Relaxed structures from a DFT study of Sc on Si's site at the coherent twin boundary on (111) in SiC (F-43m)

They can include metastable forms and reference structures, such as a clean host or a free molecule. Learned potentials proposed many of the starting structures, and made any amorphous part.

A guest at one site (C168ScSi167, charge -1), relaxed in r2SCAN:
336
Lattice="9.2414 -5.3355 0 0 10.671 0 0 0 35.2273" pbc="T T T"
C 4.613 -2.662 1.861
C 7.7 -2.668 1.866
C 0 0.001 1.87
C 3.08 0.002 1.866
C 6.161 0.001 1.872
C 1.541 2.667 1.866
C 4.629 2.673 1.861
C 7.703 2.668 1.866
C 0 5.327 1.861
C 3.081 5.336 1.872
C 6.162 5.338 1.866
C 1.539 8.004 1.866
Si 6.151 -3.551 2.492
Si 1.54 -0.888 2.507
Si 4.617 -0.886 2.505
Si 7.701 -0.893 2.505
Si 0 1.778 2.507
Si 3.091 1.785 2.491
Si 6.165 1.781 2.505
Si 1.54 4.443 2.505
Si 4.624 4.449 2.505
Si 7.702 4.447 2.507
Si 0 7.103 2.491
Si 3.077 7.117 2.505
C 6.139 -3.544 4.355
C 1.539 -0.888 4.386
C 4.615 -0.884 4.387
C 7.699 -0.896 4.387
C 0 1.777 4.386
C 3.102 1.792 4.355
C 6.168 1.781 4.387
C 1.542 4.44 4.387
C 7.703 4.448 4.386
C 4.626 4.452 4.387
C 0 7.09 4.355
C 3.073 7.117 4.387
Si 7.673 -4.429 5.01
Si 3.074 -1.774 5.024
Si 6.152 -1.776 5.019
Si 1.569 0.906 5.01
Si 4.627 0.897 5.019
Si 7.704 0.881 5.019
Si 0 3.55 5.024
Si 3.09 3.559 5.019
Si 6.168 3.562 5.024
Si 1.537 6.217 5.019
Si 4.615 6.233 5.019
Si 0 8.86 5.01
C 7.527 -4.345 6.833
C 1.714 0.991 6.832
C 0 8.692 6.833
C 3.072 -1.773 6.909
C 6.136 -1.753 6.906
C 4.655 0.899 6.906
C 7.692 0.856 6.906
C 0 3.548 6.909
C 3.106 3.582 6.906
C 6.169 3.563 6.909
C 1.549 6.191 6.906
C 4.587 6.235 6.906
Si 4.61 -2.661 7.535
Si 7.668 -2.658 7.525
Sc 0 0.001 7.545
Si 3.105 0.025 7.525
Si 6.161 0.001 7.537
Si 7.71 2.635 7.525
Si 1.574 2.678 7.525
Si 4.631 2.674 7.535
Si 0 5.324 7.535
Si 3.08 5.336 7.537
Si 6.136 5.36 7.525
Si 1.532 7.97 7.525
C 4.619 -2.666 9.435
C 7.697 -2.669 9.436
C 3.081 0.005 9.436
C 6.161 0.001 9.438
C 1.544 2.666 9.436
C 4.622 2.669 9.435
C 7.705 2.666 9.436
C 0 5.334 9.435
C 3.08 5.336 9.438
C 6.16 5.341 9.436
C 1.536 8.001 9.436
C 0 0.001 9.651
Si 7.702 -4.446 10.095
Si 3.076 -1.775 10.05
Si 6.16 -1.779 10.058
Si 1.539 0.89 10.095
Si 4.62 0.891 10.058
Si 7.702 0.89 10.058
Si 0 3.552 10.05
Si 3.081 3.556 10.058
Si 6.165 3.56 10.05
Si 1.539 6.225 10.058
Si 4.621 6.227 10.058
Si 0 8.894 10.095
C 7.682 -4.435 11.989
C 3.078 -1.776 11.95
C 6.157 -1.777 11.955
C 1.559 0.901 11.989
C 4.623 0.893 11.955
C 7.702 0.886 11.955
C 0 3.554 11.95
C 3.084 3.558 11.955
C 6.163 3.559 11.95
C 1.539 6.222 11.955
C 4.618 6.228 11.955
C 0 8.871 11.989
Si 6.152 -3.551 12.591
Si 1.539 -0.888 12.584
Si 4.618 -0.887 12.573
Si 7.7 -0.892 12.573
Si 0 1.778 12.584
Si 3.089 1.784 12.591
Si 6.164 1.78 12.573
Si 1.541 4.444 12.573
Si 4.623 4.449 12.573
Si 7.702 4.447 12.584
Si 0 7.105 12.591
Si 3.077 7.116 12.573
C 6.153 -3.552 14.482
C 1.541 -0.889 14.478
C 4.619 -0.887 14.47
C 7.701 -0.891 14.47
C 0 1.78 14.478
C 3.088 1.783 14.482
C 6.163 1.78 14.47
C 1.54 4.445 14.47
C 4.622 4.448 14.47
C 7.7 4.446 14.478
C 0 7.106 14.482
C 3.078 7.115 14.47
Si 4.616 -2.665 15.096
Si 7.699 -2.667 15.096
Si 0 0.001 15.096
Si 3.081 0.002 15.096
Si 6.161 0.001 15.09
Si 1.542 2.668 15.096
Si 4.625 2.671 15.096
Si 7.702 2.667 15.096
Si 0 5.331 15.096
Si 3.08 5.336 15.09
Si 6.16 5.338 15.096
Si 1.539 8.002 15.096
C 4.618 -2.666 16.989
C 7.7 -2.667 16.988
C 0 0 16.989
C 3.081 0.001 16.988
C 6.161 0 16.984
C 1.541 2.669 16.988
C 4.623 2.67 16.989
C 7.701 2.667 16.988
C 0 5.333 16.989
C 3.08 5.336 16.984
C 6.16 5.336 16.988
C 1.54 8.003 16.988
Si 7.701 -4.446 17.61
Si 3.079 -1.777 17.611
Si 6.16 -1.778 17.609
Si 1.54 0.89 17.61
Si 4.621 0.89 17.609
Si 7.701 0.889 17.609
Si 0 3.556 17.611
Si 3.081 3.558 17.609
Si 6.162 3.558 17.611
Si 1.54 6.224 17.609
Si 4.62 6.226 17.609
Si 0 8.893 17.61
C 7.701 -4.446 19.501
C 3.08 -1.778 19.501
C 6.16 -1.778 19.5
C 1.54 0.89 19.501
C 4.621 0.89 19.5
C 7.701 0.889 19.5
C 0 3.557 19.501
C 3.081 3.558 19.5
C 6.161 3.558 19.501
C 1.54 6.225 19.5
C 4.62 6.225 19.5
C 0 8.893 19.501
Si 6.16 -3.556 20.123
Si 1.54 -0.889 20.124
Si 4.62 -0.889 20.124
Si 7.701 -0.889 20.124
Si 0 1.779 20.124
Si 3.081 1.779 20.123
Si 6.161 1.779 20.124
Si 1.54 4.446 20.124
Si 4.621 4.447 20.124
Si 7.701 4.447 20.124
Si 0 7.114 20.123
Si 3.08 7.114 20.124
C 6.161 -3.557 22.013
C 1.54 -0.889 22.013
C 4.621 -0.889 22.013
C 7.701 -0.889 22.013
C 0 1.779 22.013
C 3.081 1.779 22.013
C 6.161 1.779 22.013
C 1.54 4.447 22.013
C 4.621 4.447 22.013
C 7.701 4.447 22.013
C 0 7.114 22.013
C 3.08 7.114 22.013
Si 4.62 -2.667 22.638
Si 7.701 -2.667 22.638
Si 0 0 22.638
Si 3.08 0 22.638
Si 6.161 0 22.638
Si 1.54 2.668 22.638
Si 4.621 2.668 22.638
Si 7.701 2.668 22.638
Si 0 5.336 22.638
Si 3.08 5.336 22.638
Si 6.161 5.336 22.638
Si 1.54 8.004 22.638
C 4.621 -2.667 24.524
C 7.701 -2.667 24.524
C 0 0 24.525
C 3.081 0 24.524
C 6.161 0 24.524
C 1.54 2.668 24.524
C 4.621 2.668 24.524
C 7.701 2.668 24.524
C 0 5.336 24.524
C 3.08 5.336 24.524
C 6.161 5.336 24.524
C 1.54 8.004 24.524
Si 7.701 -4.446 25.156
Si 3.08 -1.778 25.156
Si 6.161 -1.778 25.156
Si 1.54 0.89 25.156
Si 4.621 0.89 25.156
Si 7.701 0.89 25.156
Si 0 3.557 25.156
Si 3.081 3.557 25.156
Si 6.161 3.557 25.156
Si 1.54 6.225 25.156
Si 4.621 6.225 25.156
Si 0 8.893 25.156
C 7.701 -4.446 27.046
C 3.081 -1.778 27.047
C 6.161 -1.778 27.047
C 1.54 0.89 27.046
C 4.621 0.89 27.047
C 7.701 0.89 27.047
C 0 3.557 27.047
C 3.081 3.557 27.047
C 6.161 3.557 27.047
C 1.54 6.225 27.047
C 4.621 6.225 27.047
C 0 8.893 27.046
Si 4.621 -2.667 27.674
Si 7.701 -2.667 27.674
Si 0 0 27.673
Si 3.081 0 27.674
Si 6.161 0 27.674
Si 1.54 2.668 27.674
Si 4.621 2.668 27.674
Si 7.701 2.668 27.674
Si 0 5.336 27.674
Si 3.081 5.336 27.674
Si 6.161 5.336 27.674
Si 1.54 8.004 27.674
C 4.621 -2.667 29.557
C 7.701 -2.667 29.557
C 0 0 29.556
C 3.081 0.001 29.557
C 6.161 0 29.556
C 1.541 2.668 29.557
C 4.621 2.668 29.557
C 7.701 2.668 29.557
C 0 5.336 29.557
C 3.081 5.336 29.556
C 6.161 5.336 29.557
C 1.54 8.004 29.557
Si 6.161 -3.557 30.188
Si 1.54 -0.889 30.187
Si 4.621 -0.889 30.188
Si 7.701 -0.889 30.188
Si 0 1.779 30.187
Si 3.081 1.779 30.188
Si 6.161 1.779 30.188
Si 1.541 4.447 30.188
Si 4.621 4.447 30.188
Si 7.702 4.447 30.187
Si 0 7.114 30.188
Si 3.081 7.114 30.188
C 6.161 -3.556 32.07
C 1.54 -0.888 32.068
C 4.621 -0.889 32.069
C 7.701 -0.889 32.069
C 0 1.778 32.068
C 3.081 1.779 32.07
C 6.161 1.779 32.069
C 1.541 4.447 32.069
C 4.621 4.447 32.069
C 7.702 4.447 32.068
C 0 7.114 32.07
C 3.081 7.114 32.069
Si 7.702 -4.446 32.702
Si 3.08 -1.777 32.7
Si 6.161 -1.778 32.702
Si 1.54 0.89 32.702
Si 4.621 0.89 32.702
Si 7.701 0.889 32.702
Si 0 3.556 32.7
Si 3.081 3.558 32.702
Si 6.162 3.558 32.7
Si 1.541 6.225 32.702
Si 4.621 6.225 32.702
Si 0 8.893 32.702
C 7.702 -4.446 34.582
C 3.079 -1.777 34.578
C 6.16 -1.778 34.583
C 1.54 0.89 34.582
C 4.621 0.89 34.583
C 7.701 0.889 34.583
C 0 3.555 34.578
C 3.081 3.558 34.583
C 6.163 3.559 34.578
C 1.54 6.225 34.583
C 4.62 6.226 34.583
C 0 8.893 34.582
Si 4.617 -2.665 35.213
Si 7.702 -2.668 35.216
Si 0 0.001 35.218
Si 3.08 0.001 35.216
Si 6.161 0.001 35.218
Si 1.54 2.668 35.216
Si 4.625 2.671 35.213
Si 7.702 2.669 35.216
Si 0 5.332 35.213
Si 3.081 5.336 35.218
Si 6.162 5.336 35.216
Si 1.54 8.004 35.216

A guest at one site (C168ScSi167, charge -1), relaxed in r2SCAN:
336
Lattice="9.2414 -5.3355 0 0 10.671 0 0 0 35.2273" pbc="T T T"
C 4.619 -2.667 1.87
C 7.702 -2.668 1.873
C 0 0.001 1.873
C 3.08 0.001 1.873
C 6.16 0.001 1.87
C 1.54 2.668 1.873
C 4.619 2.667 1.873
C 7.702 2.668 1.87
C -0.001 5.335 1.87
C 3.08 5.335 1.87
C 6.161 5.337 1.87
C 1.54 8.005 1.873
Si 6.159 -3.556 2.504
Si 1.54 -0.887 2.511
Si 4.62 -0.889 2.505
Si 7.699 -0.888 2.504
Si 0.002 1.778 2.511
Si 3.078 1.778 2.511
Si 6.162 1.78 2.504
Si 1.54 4.447 2.505
Si 4.622 4.447 2.504
Si 7.701 4.447 2.505
Si 0 7.113 2.504
Si 3.08 7.113 2.504
C 6.157 -3.554 4.38
C 1.54 -0.887 4.392
C 4.62 -0.889 4.384
C 7.697 -0.887 4.38
C 0.001 1.778 4.392
C 3.079 1.778 4.392
C 6.164 1.781 4.38
C 1.54 4.446 4.384
C 4.624 4.448 4.38
C 7.701 4.447 4.384
C 0 7.11 4.38
C 3.08 7.11 4.38
Si 7.695 -4.443 5.016
Si 6.159 -1.777 5.021
Si 9.236 -1.775 5.016
Si 1.54 0.89 5.048
Si 4.626 0.893 5.016
Si 7.701 0.89 5.018
Si 3.086 3.561 5.016
Si 6.163 3.558 5.021
Si 1.54 6.223 5.021
Si 4.62 6.225 5.018
Si -0.001 8.887 5.016
Si 3.08 8.887 5.016
C 6.159 -1.777 6.902
C 9.229 -1.768 6.885
C 1.54 0.89 6.946
C 4.635 0.895 6.885
C 7.701 0.89 6.896
C 9.239 3.542 6.885
C 3.092 3.567 6.885
C 6.163 3.558 6.902
C 1.54 6.223 6.902
C 4.62 6.225 6.896
C 7.686 6.231 6.885
C 3.082 8.878 6.885
Si 7.702 -2.668 7.535
Si 3.121 -0.023 7.534
Si 6.166 0.001 7.543
Si 9.238 0.005 7.543
Si 1.54 2.715 7.534
Si 4.619 2.667 7.535
Si 7.699 2.663 7.543
Si 3.084 5.34 7.543
Si 6.155 5.337 7.543
Si 9.2 5.312 7.534
Si 1.54 8.005 7.535
Si 4.623 7.998 7.543
C 7.708 -2.671 9.427
C 3.28 -0.115 9.35
C 6.199 -0.007 9.434
C 9.228 0.037 9.434
C 7.676 2.638 9.434
C 4.614 2.664 9.427
C 1.54 2.899 9.35
C 9.041 5.22 9.35
C 6.122 5.329 9.434
C 3.093 5.373 9.434
C 1.54 8.012 9.427
C 4.646 7.974 9.434
Si 3.112 -1.795 10.046
Sc 1.54 0.89 9.985
Si 4.651 0.87 10.045
Si 9.209 3.541 10.045
Si 0.001 3.593 10.046
Si 3.079 3.593 10.045
Si 7.671 6.206 10.045
Si 6.169 -1.783 10.053
Si 7.701 0.89 10.064
Si 6.152 3.553 10.053
Si 1.54 6.235 10.053
Si 4.621 6.225 10.064
C 7.699 -4.446 11.947
C 3.081 -1.78 11.947
C 6.162 -1.779 11.948
C 9.24 -1.777 11.947
C 4.622 0.89 11.947
C 3.081 3.559 11.947
C 6.159 3.556 11.948
C 1.54 6.227 11.948
C -0.001 8.891 11.947
C 7.701 0.89 11.956
C 4.621 6.225 11.956
C 1.54 0.89 12.122
Si 6.163 -3.557 12.574
Si 1.54 -0.882 12.595
Si 4.619 -0.888 12.568
Si 7.703 -0.89 12.574
Si 0.006 1.775 12.595
Si 3.074 1.775 12.595
Si 6.159 1.778 12.574
Si 1.54 4.445 12.568
Si 4.619 4.445 12.574
Si 7.703 4.448 12.568
Si 0 7.117 12.574
Si 3.08 7.117 12.574
C 6.159 -3.554 14.47
C 9.225 -3.547 14.493
C 4.62 -0.888 14.467
C 7.698 -0.889 14.47
C 3.097 1.788 14.493
C 6.162 1.781 14.47
C 1.54 4.445 14.467
C 4.623 4.447 14.47
C 7.702 4.447 14.467
C 0.001 7.112 14.47
C 3.079 7.112 14.47
C 1.54 9.763 14.493
Si 4.619 -2.667 15.089
Si 7.695 -2.664 15.102
Si 0.001 0.001 15.094
Si 3.079 0.001 15.094
Si 6.159 0.002 15.089
Si 1.54 2.667 15.094
Si 4.627 2.672 15.102
Si 7.703 2.669 15.089
Si 0 5.334 15.089
Si 3.081 5.334 15.089
Si 6.163 5.337 15.089
Si 1.54 7.997 15.102
C 4.619 -2.667 16.985
C 7.695 -2.664 16.995
C -0.001 0 16.99
C 3.081 0 16.99
C 6.16 0.001 16.985
C 1.54 2.669 16.99
C 4.626 2.671 16.995
C 7.702 2.669 16.985
C 0 5.334 16.985
C 3.081 5.334 16.985
C 6.162 5.337 16.985
C 1.54 7.997 16.995
Si 7.701 -4.445 17.609
Si 6.158 -1.776 17.61
Si 9.24 -1.778 17.609
Si 1.54 0.89 17.608
Si 4.621 0.891 17.609
Si 7.701 0.89 17.605
Si 3.082 3.557 17.609
Si 6.164 3.559 17.61
Si 1.54 6.221 17.61
Si 4.621 6.225 17.605
Si 0.001 8.892 17.609
Si 3.079 8.892 17.609
C 7.701 -4.446 19.502
C 3.08 -1.779 19.502
C 6.159 -1.777 19.503
C 1.54 0.89 19.502
C 4.621 0.89 19.502
C 7.701 0.89 19.499
C 0 3.558 19.502
C 3.081 3.558 19.502
C 6.163 3.559 19.503
C 1.54 6.223 19.503
C 4.621 6.225 19.499
C 0 8.892 19.502
Si 6.16 -3.556 20.123
Si 1.54 -0.889 20.123
Si 4.62 -0.888 20.125
Si 7.7 -0.889 20.123
Si 0 1.779 20.123
Si 3.081 1.779 20.123
Si 6.161 1.779 20.123
Si 1.54 4.446 20.125
Si 4.621 4.447 20.123
Si 7.702 4.447 20.125
Si 0 7.114 20.123
Si 3.08 7.114 20.123
C 6.161 -3.556 22.014
C 1.54 -0.889 22.015
C 4.62 -0.889 22.016
C 7.701 -0.889 22.014
C 0 1.779 22.015
C 3.08 1.779 22.015
C 6.161 1.779 22.014
C 1.54 4.446 22.016
C 4.621 4.447 22.014
C 7.702 4.447 22.016
C 0 7.114 22.014
C 3.08 7.114 22.014
Si 4.62 -2.667 22.638
Si 7.701 -2.667 22.638
Si 0 0.001 22.638
Si 3.08 0.001 22.638
Si 6.161 0.001 22.638
Si 1.54 2.668 22.638
Si 4.621 2.668 22.638
Si 7.701 2.668 22.638
Si 0 5.336 22.638
Si 3.08 5.336 22.638
Si 6.161 5.336 22.638
Si 1.54 8.003 22.638
C 4.62 -2.667 24.527
C 7.701 -2.667 24.527
C 0 0 24.527
C 3.08 0 24.527
C 6.161 0 24.527
C 1.54 2.668 24.527
C 4.621 2.668 24.527
C 7.701 2.668 24.527
C 0 5.336 24.527
C 3.08 5.336 24.527
C 6.161 5.336 24.527
C 1.54 8.004 24.527
Si 7.701 -4.446 25.157
Si 3.08 -1.778 25.157
Si 6.161 -1.778 25.157
Si 1.54 0.89 25.157
Si 4.621 0.89 25.157
Si 7.701 0.89 25.157
Si 0 3.557 25.157
Si 3.08 3.557 25.157
Si 6.161 3.557 25.157
Si 1.54 6.225 25.157
Si 4.621 6.225 25.157
Si 0 8.893 25.157
C 7.701 -4.446 27.05
C 3.08 -1.778 27.05
C 6.161 -1.778 27.049
C 1.54 0.89 27.05
C 4.62 0.89 27.05
C 7.701 0.89 27.05
C 0 3.557 27.05
C 3.08 3.557 27.05
C 6.161 3.557 27.049
C 1.54 6.225 27.049
C 4.62 6.225 27.05
C 0 8.893 27.05
Si 4.62 -2.667 27.675
Si 7.701 -2.667 27.675
Si 0 0 27.675
Si 3.08 0 27.675
Si 6.161 0 27.675
Si 1.54 2.668 27.675
Si 4.62 2.668 27.675
Si 7.701 2.668 27.675
Si 0 5.336 27.675
Si 3.08 5.336 27.675
Si 6.161 5.336 27.675
Si 1.54 8.004 27.675
C 4.62 -2.667 29.56
C 7.701 -2.667 29.56
C 0 0 29.56
C 3.08 0 29.56
C 6.161 0 29.56
C 1.54 2.668 29.56
C 4.62 2.668 29.56
C 7.701 2.668 29.56
C 0 5.336 29.56
C 3.08 5.336 29.56
C 6.161 5.336 29.56
C 1.54 8.004 29.56
Si 6.161 -3.557 30.189
Si 1.54 -0.889 30.19
Si 4.62 -0.889 30.19
Si 7.701 -0.889 30.189
Si 0 1.779 30.19
Si 3.08 1.779 30.19
Si 6.161 1.779 30.189
Si 1.54 4.447 30.19
Si 4.62 4.447 30.189
Si 7.701 4.447 30.19
Si 0 7.114 30.189
Si 3.08 7.114 30.189
C 6.161 -3.557 32.073
C 1.54 -0.889 32.073
C 4.621 -0.889 32.073
C 7.701 -0.889 32.073
C 0 1.779 32.073
C 3.08 1.779 32.073
C 6.16 1.779 32.073
C 1.54 4.447 32.073
C 4.62 4.447 32.073
C 7.701 4.447 32.073
C 0 7.115 32.073
C 3.08 7.115 32.073
Si 7.701 -4.446 32.704
Si 3.08 -1.778 32.704
Si 6.161 -1.778 32.704
Si 1.54 0.89 32.704
Si 4.62 0.89 32.704
Si 7.701 0.89 32.704
Si 0 3.557 32.704
Si 3.08 3.557 32.704
Si 6.16 3.557 32.704
Si 1.54 6.226 32.704
Si 4.62 6.225 32.704
Si 0 8.893 32.704
C 7.701 -4.446 34.586
C 3.08 -1.778 34.586
C 6.161 -1.778 34.586
C 1.54 0.89 34.587
C 4.62 0.89 34.586
C 7.701 0.89 34.585
C 0 3.557 34.586
C 3.08 3.557 34.586
C 6.16 3.557 34.586
C 1.54 6.226 34.586
C 4.62 6.225 34.585
C 0 8.893 34.586
Si 4.62 -2.667 35.218
Si 7.702 -2.668 35.219
Si 0 0.001 35.22
Si 3.08 0.001 35.22
Si 6.16 0.001 35.218
Si 1.54 2.668 35.22
Si 4.62 2.668 35.219
Si 7.701 2.668 35.218
Si 0 5.336 35.218
Si 3.08 5.336 35.218
Si 6.161 5.336 35.218
Si 1.54 8.005 35.219
